Relaxed structures from a DFT study of acetic acid adsorbed on bare GaN(10-10)

They can include metastable forms and reference structures, such as a clean host or a free molecule. Learned potentials proposed many of the starting structures, and made any amorphous part.

A slab (2 C, 48 Ga, 4 H, 48 N and 2 O atoms), relaxed in r2SCAN+rVV10 with the first 48 atoms held:
104
Lattice="10.8451 0 0 -4.9375 9.0948 0 0 0 30" pbc="T T F"
N 8.517 0.959 5
N 0.464 2.475 5
N 3.256 3.991 5
N 6.048 5.507 5
N -2.005 7.022 5
N 0.787 8.538 5
Ga 1.319 0.9 5.248
Ga 4.111 2.416 5.248
Ga 6.903 3.932 5.249
Ga -1.15 5.448 5.248
Ga 1.642 6.963 5.248
Ga 4.434 8.479 5.248
Ga 6.825 0.746 5.797
Ga -1.228 2.262 5.797
Ga 1.564 3.777 5.797
Ga 4.356 5.293 5.797
Ga -3.697 6.809 5.797
Ga -0.904 8.325 5.797
N 3.105 0.939 5.881
N 5.897 2.455 5.882
N -2.155 3.97 5.882
N 0.637 5.486 5.881
N 3.429 7.002 5.881
N -4.624 8.518 5.881
N 7.118 0.207 7.729
N -0.935 1.723 7.729
N 1.857 3.238 7.729
N 4.649 4.754 7.729
N -3.404 6.27 7.729
N -0.612 7.786 7.729
Ga -0.011 0.02 7.779
Ga 2.781 1.536 7.779
Ga 5.574 3.052 7.779
Ga -2.48 4.567 7.779
Ga 0.313 6.083 7.779
Ga 3.105 7.599 7.779
N 1.699 0.199 8.649
Ga 8.215 1.515 8.622
N 4.491 1.715 8.649
Ga 0.163 3.03 8.622
N 7.283 3.232 8.65
Ga 2.955 4.546 8.622
N -0.769 4.747 8.649
Ga 5.747 6.062 8.622
N 2.023 6.262 8.649
Ga -2.306 7.577 8.622
N 4.815 7.778 8.649
Ga 0.486 9.093 8.622
Ga 1.403 0.76 10.513
N 8.525 0.96 10.478
Ga 4.18 2.278 10.502
N 0.481 2.485 10.49
Ga 6.971 3.806 10.492
N 3.259 3.989 10.47
Ga -1.069 5.309 10.506
N 6.047 5.509 10.47
Ga 1.716 6.811 10.508
N -2.019 7.013 10.491
Ga 4.517 8.331 10.505
N 0.778 8.53 10.478
Ga 6.809 0.766 11.321
Ga -1.227 2.293 11.332
N 3.097 0.972 11.415
N 5.901 2.476 11.395
Ga 1.578 3.819 11.392
N 8.663 3.986 11.41
Ga 4.334 5.331 11.364
N 0.617 5.505 11.403
Ga 7.106 6.831 11.382
N 3.41 7.034 11.377
Ga -0.936 8.354 11.35
N -4.635 8.547 11.397
N 7.126 0.175 13.219
N -0.9 1.705 13.24
Ga 5.507 3.037 13.246
N 4.654 4.743 13.171
N -0.61 7.75 13.242
N 1.901 3.242 13.289
Ga -2.424 4.6 13.273
Ga 0.356 6.052 13.337
N 7.417 6.239 13.282
Ga 3.132 7.534 13.309
Ga 5.916 9.048 13.329
Ga 2.794 1.52 13.362
Ga 8.193 1.56 13.835
Ga 5.34 0.124 13.854
Ga 0.117 3.186 13.878
Ga -2.398 7.713 13.881
N 1.698 0.201 14.136
N 4.517 1.712 14.139
N 7.296 3.2 14.104
N -0.774 4.745 14.141
Ga 2.946 4.687 14.094
Ga 5.633 6.138 14.087
N 2.018 6.282 14.126
N 4.799 7.788 14.128
H 7.157 3.464 15.078
O 5.702 5.209 15.828
O 3.622 4.31 15.89
C 4.766 4.532 16.371
H 5.199 2.83 17.526
C 5.066 3.901 17.697
H 5.965 4.319 18.142
H 4.211 4.014 18.361

A slab (2 C, 48 Ga, 4 H, 48 N and 2 O atoms), relaxed in r2SCAN+rVV10 with the first 48 atoms held:
104
Lattice="10.8451 0 0 -4.9375 9.0948 0 0 0 30" pbc="T T F"
N 8.517 0.959 5
N 0.464 2.475 5
N 3.256 3.991 5
N 6.048 5.507 5
N -2.005 7.022 5
N 0.787 8.538 5
Ga 1.319 0.9 5.248
Ga 4.111 2.416 5.248
Ga 6.903 3.932 5.249
Ga -1.15 5.448 5.248
Ga 1.642 6.963 5.248
Ga 4.434 8.479 5.248
Ga 6.825 0.746 5.797
Ga -1.228 2.262 5.797
Ga 1.564 3.777 5.797
Ga 4.356 5.293 5.797
Ga -3.697 6.809 5.797
Ga -0.904 8.325 5.797
N 3.105 0.939 5.881
N 5.897 2.455 5.882
N -2.155 3.97 5.882
N 0.637 5.486 5.881
N 3.429 7.002 5.881
N -4.624 8.518 5.881
N 7.118 0.207 7.729
N -0.935 1.723 7.729
N 1.857 3.238 7.729
N 4.649 4.754 7.729
N -3.404 6.27 7.729
N -0.612 7.786 7.729
Ga -0.011 0.02 7.779
Ga 2.781 1.536 7.779
Ga 5.574 3.052 7.779
Ga -2.48 4.567 7.779
Ga 0.313 6.083 7.779
Ga 3.105 7.599 7.779
N 1.699 0.199 8.649
Ga 8.215 1.515 8.622
N 4.491 1.715 8.649
Ga 0.163 3.03 8.622
N 7.283 3.232 8.65
Ga 2.955 4.546 8.622
N -0.769 4.747 8.649
Ga 5.747 6.062 8.622
N 2.023 6.262 8.649
Ga -2.306 7.577 8.622
N 4.815 7.778 8.649
Ga 0.486 9.093 8.622
Ga 1.398 0.75 10.505
N 8.5 0.95 10.49
Ga 4.198 2.271 10.508
N 0.459 2.469 10.478
Ga 6.976 3.789 10.507
N 3.268 3.994 10.479
Ga -1.081 5.321 10.491
N 6.064 5.514 10.491
Ga 1.72 6.83 10.503
N -2.006 7.024 10.47
Ga 4.506 8.332 10.513
N 0.787 8.534 10.47
Ga 9.591 2.279 11.332
Ga 1.557 3.802 11.321
Ga 6.783 0.757 11.391
N 3.089 0.972 11.377
N 5.893 2.481 11.403
N -2.154 4.001 11.41
Ga 4.349 5.335 11.35
N 0.616 5.495 11.395
Ga -3.692 6.857 11.382
N 3.405 7.028 11.415
Ga -0.924 8.364 11.364
N 6.202 8.543 11.397
N 9.906 1.683 13.24
N 1.879 3.214 13.219
N 4.679 4.733 13.242
Ga 0.361 6.13 13.245
N -0.605 7.776 13.171
N 7.09 0.172 13.289
Ga 2.821 1.477 13.309
Ga 5.576 2.998 13.337
Ga 8.309 4.538 13.273
N -3.364 6.273 13.282
Ga -4.903 9.063 13.329
Ga 3.111 7.58 13.362
Ga 0.137 3.074 13.835
Ga 8.11 1.637 13.878
Ga 2.895 4.684 13.854
Ga 5.684 6.213 13.881
Ga 5.31 0.082 14.093
N 1.7 0.217 14.127
N 4.478 1.73 14.126
N 7.288 3.234 14.141
N -0.75 4.718 14.103
N 2.011 6.239 14.139
Ga -2.308 7.714 14.086
N 4.814 7.78 14.136
H -0.896 4.98 15.078
O -1.567 7.15 15.827
O 0.321 8.403 15.889
C -0.49 7.565 16.37
H 0.71 6.285 17.53
C -0.125 6.971 17.697
H -0.961 6.436 18.137
H 0.235 7.753 18.364

A slab (2 C, 48 Ga, 4 H, 48 N and 2 O atoms), relaxed in r2SCAN+rVV10 with the first 48 atoms held:
104
Lattice="10.8451 0 0 -4.9375 9.0948 0 0 0 30" pbc="T T F"
N 8.517 0.959 5
N 0.464 2.475 5
N 3.256 3.991 5
N 6.048 5.507 5
N -2.005 7.022 5
N 0.787 8.538 5
Ga 1.319 0.9 5.248
Ga 4.111 2.416 5.248
Ga 6.903 3.932 5.249
Ga -1.15 5.448 5.248
Ga 1.642 6.963 5.248
Ga 4.434 8.479 5.248
Ga 6.825 0.746 5.797
Ga -1.228 2.262 5.797
Ga 1.564 3.777 5.797
Ga 4.356 5.293 5.797
Ga -3.697 6.809 5.797
Ga -0.904 8.325 5.797
N 3.105 0.939 5.881
N 5.897 2.455 5.882
N -2.155 3.97 5.882
N 0.637 5.486 5.881
N 3.429 7.002 5.881
N -4.624 8.518 5.881
N 7.118 0.207 7.729
N -0.935 1.723 7.729
N 1.857 3.238 7.729
N 4.649 4.754 7.729
N -3.404 6.27 7.729
N -0.612 7.786 7.729
Ga -0.011 0.02 7.779
Ga 2.781 1.536 7.779
Ga 5.574 3.052 7.779
Ga -2.48 4.567 7.779
Ga 0.313 6.083 7.779
Ga 3.105 7.599 7.779
N 1.699 0.199 8.649
Ga 8.215 1.515 8.622
N 4.491 1.715 8.649
Ga 0.163 3.03 8.622
N 7.283 3.232 8.65
Ga 2.955 4.546 8.622
N -0.769 4.747 8.649
Ga 5.747 6.062 8.622
N 2.023 6.262 8.649
Ga -2.306 7.577 8.622
N 4.815 7.778 8.649
Ga 0.486 9.093 8.622
Ga 1.391 0.761 10.508
N 8.52 0.955 10.48
Ga 4.188 2.275 10.508
N 0.468 2.481 10.483
Ga 6.98 3.796 10.509
N 3.258 3.988 10.474
Ga -1.071 5.301 10.505
N 6.041 5.507 10.483
Ga 1.718 6.825 10.496
N -2.003 7.017 10.48
Ga 4.515 8.333 10.505
N 0.787 8.538 10.481
Ga 6.805 0.789 11.341
Ga -1.241 2.295 11.349
Ga 7.128 6.839 11.349
Ga -0.93 8.365 11.341
N 3.085 0.967 11.397
N 5.885 2.486 11.397
Ga 1.569 3.804 11.375
N -2.167 3.997 11.402
Ga 4.331 5.305 11.375
N 0.635 5.512 11.397
N 3.408 7.018 11.396
N 6.204 8.542 11.402
N 7.137 0.178 13.238
N -0.922 1.696 13.247
N 1.877 3.235 13.244
N 4.642 4.736 13.242
N -3.389 6.244 13.247
N -0.598 7.754 13.238
Ga 2.786 1.518 13.334
Ga 5.586 3.038 13.334
Ga -2.461 4.537 13.338
Ga 0.295 6.034 13.271
Ga 3.155 7.587 13.271
Ga 5.913 9.082 13.338
Ga 5.342 0.148 13.848
Ga 8.136 1.662 13.874
Ga 0.099 3.168 13.876
Ga 5.666 6.19 13.876
Ga -2.387 7.725 13.875
N 1.697 0.202 14.129
N 4.493 1.712 14.094
N 7.282 3.234 14.128
N -0.762 4.746 14.129
N 2.025 6.258 14.079
N 4.811 7.771 14.129
Ga 2.947 4.561 14.153
H 1.926 6.44 15.09
O 3.216 4.083 15.93
O 2.236 5.881 16.873
C 2.826 4.812 16.956
H 4.262 4.027 18.322
C 3.184 4.189 18.277
H 2.715 3.207 18.353
H 2.862 4.825 19.097

A slab (2 C, 48 Ga, 4 H, 48 N and 2 O atoms), relaxed in r2SCAN+rVV10 with the first 48 atoms held:
104
Lattice="10.8451 0 0 -4.9375 9.0948 0 0 0 30" pbc="T T F"
N 8.517 0.959 5
N 0.464 2.475 5
N 3.256 3.991 5
N 6.048 5.507 5
N -2.005 7.022 5
N 0.787 8.538 5
Ga 1.319 0.9 5.248
Ga 4.111 2.416 5.248
Ga 6.903 3.932 5.249
Ga -1.15 5.448 5.248
Ga 1.642 6.963 5.248
Ga 4.434 8.479 5.248
Ga 6.825 0.746 5.797
Ga -1.228 2.262 5.797
Ga 1.564 3.777 5.797
Ga 4.356 5.293 5.797
Ga -3.697 6.809 5.797
Ga -0.904 8.325 5.797
N 3.105 0.939 5.881
N 5.897 2.455 5.882
N -2.155 3.97 5.882
N 0.637 5.486 5.881
N 3.429 7.002 5.881
N -4.624 8.518 5.881
N 7.118 0.207 7.729
N -0.935 1.723 7.729
N 1.857 3.238 7.729
N 4.649 4.754 7.729
N -3.404 6.27 7.729
N -0.612 7.786 7.729
Ga -0.011 0.02 7.779
Ga 2.781 1.536 7.779
Ga 5.574 3.052 7.779
Ga -2.48 4.567 7.779
Ga 0.313 6.083 7.779
Ga 3.105 7.599 7.779
N 1.699 0.199 8.649
Ga 8.215 1.515 8.622
N 4.491 1.715 8.649
Ga 0.163 3.03 8.622
N 7.283 3.232 8.65
Ga 2.955 4.546 8.622
N -0.769 4.747 8.649
Ga 5.747 6.062 8.622
N 2.023 6.262 8.649
Ga -2.306 7.577 8.622
N 4.815 7.778 8.649
Ga 0.486 9.093 8.622
Ga 1.402 0.761 10.512
N 8.518 0.959 10.468
Ga 4.185 2.265 10.504
N 0.454 2.472 10.489
Ga 6.979 3.796 10.493
N 3.254 3.983 10.48
Ga -1.069 5.309 10.508
N 6.055 5.511 10.48
Ga 1.709 6.822 10.506
N -1.994 7.028 10.492
Ga 4.51 8.343 10.503
N 0.783 8.535 10.469
Ga 4.336 5.33 11.33
Ga -3.709 6.858 11.342
Ga 6.81 0.764 11.355
N 3.096 0.963 11.406
Ga 9.589 2.269 11.373
N 5.896 2.485 11.384
Ga 1.539 3.809 11.351
N 8.668 3.985 11.406
N 0.616 5.514 11.414
N 3.414 7.024 11.382
Ga -0.897 8.363 11.393
N -4.642 8.552 11.404
N 7.115 0.192 13.166
Ga 5.534 2.985 13.25
N 1.866 3.204 13.243
N 4.674 4.726 13.227
N -3.387 6.247 13.249
Ga 0.006 0.005 13.337
Ga 2.824 1.501 13.343
N 9.891 1.703 13.275
Ga -2.426 4.564 13.27
Ga 3.098 7.582 13.293
N -0.576 7.788 13.291
Ga 0.327 6.07 13.36
Ga 5.654 6.229 13.832
Ga 0.082 3.167 13.877
Ga 2.882 4.681 13.854
Ga -2.367 7.733 13.881
Ga 5.416 0.124 14.094
N 1.699 0.204 14.133
Ga 8.16 1.488 14.069
N 4.498 1.734 14.145
N 7.289 3.213 14.095
N -0.778 4.745 14.148
N 2.04 6.254 14.12
N 4.795 7.789 14.111
H 7.138 3.451 15.075
O 8.058 0.901 15.893
O 1.192 8.809 15.873
C 7.233 0.054 16.378
H 3.291 7.607 17.359
C 2.705 8.483 17.651
H 8.28 0.039 18.244
H 1.836 8.146 18.21

A slab (48 Ga and 48 N atoms), relaxed in r2SCAN+rVV10 with the first 48 atoms held:
96
Lattice="10.8451 0 0 -4.9375 9.0948 0 0 0 26" pbc="T T F"
N 8.517 0.959 5
N 0.464 2.475 5
N 3.256 3.991 5
N 6.048 5.507 5
N -2.005 7.022 5
N 0.787 8.538 5
Ga 1.319 0.9 5.248
Ga 4.111 2.416 5.248
Ga 6.903 3.932 5.249
Ga -1.15 5.448 5.248
Ga 1.642 6.963 5.248
Ga 4.434 8.479 5.248
Ga 6.825 0.746 5.797
Ga -1.228 2.262 5.797
Ga 1.564 3.777 5.797
Ga 4.356 5.293 5.797
Ga -3.697 6.809 5.797
Ga -0.904 8.325 5.797
N 3.105 0.939 5.881
N 5.897 2.455 5.882
N -2.155 3.97 5.882
N 0.637 5.486 5.881
N 3.429 7.002 5.881
N -4.624 8.518 5.881
N 7.118 0.207 7.729
N -0.935 1.723 7.729
N 1.857 3.238 7.729
N 4.649 4.754 7.729
N -3.404 6.27 7.729
N -0.612 7.786 7.729
Ga -0.011 0.02 7.779
Ga 2.781 1.536 7.779
Ga 5.574 3.052 7.779
Ga -2.48 4.567 7.779
Ga 0.313 6.083 7.779
Ga 3.105 7.599 7.779
N 1.699 0.199 8.649
Ga 8.215 1.515 8.622
N 4.491 1.715 8.649
Ga 0.163 3.03 8.622
N 7.283 3.232 8.65
Ga 2.955 4.546 8.622
N -0.769 4.747 8.649
Ga 5.747 6.062 8.622
N 2.023 6.262 8.649
Ga -2.306 7.577 8.622
N 4.815 7.778 8.649
Ga 0.486 9.093 8.622
Ga 1.397 0.757 10.509
N 8.518 0.957 10.48
Ga 4.189 2.272 10.509
N 0.466 2.473 10.48
Ga 6.98 3.789 10.51
N 3.258 3.988 10.48
Ga -1.072 5.304 10.509
N 6.049 5.504 10.481
Ga 1.72 6.82 10.509
N -2.003 7.019 10.48
Ga 4.513 8.336 10.509
N 0.789 8.536 10.48
Ga 6.807 0.779 11.348
Ga -1.246 2.295 11.348
Ga 1.547 3.81 11.348
Ga 4.338 5.326 11.348
Ga -3.714 6.842 11.348
Ga -0.922 8.358 11.348
N 3.092 0.965 11.401
N 5.883 2.48 11.401
N -2.17 3.996 11.4
N 0.623 5.512 11.4
N 3.415 7.027 11.4
N -4.638 8.543 11.4
N 7.132 0.181 13.244
N -0.921 1.697 13.244
N 1.872 3.213 13.245
N 4.662 4.728 13.245
N -3.39 6.244 13.244
N -0.598 7.76 13.244
Ga 2.798 1.506 13.335
Ga 5.589 3.021 13.335
Ga -2.463 4.537 13.334
Ga 0.329 6.053 13.334
Ga 3.121 7.569 13.333
Ga -4.932 9.084 13.334
Ga 5.345 0.143 13.875
Ga 8.137 1.66 13.875
Ga 0.085 3.174 13.874
Ga 2.876 4.692 13.876
Ga 5.668 6.206 13.875
Ga -2.385 7.723 13.875
N 1.698 0.202 14.13
N 4.491 1.716 14.131
N 7.282 3.233 14.13
N -0.77 4.748 14.129
N 2.021 6.265 14.129
N 4.814 7.78 14.13
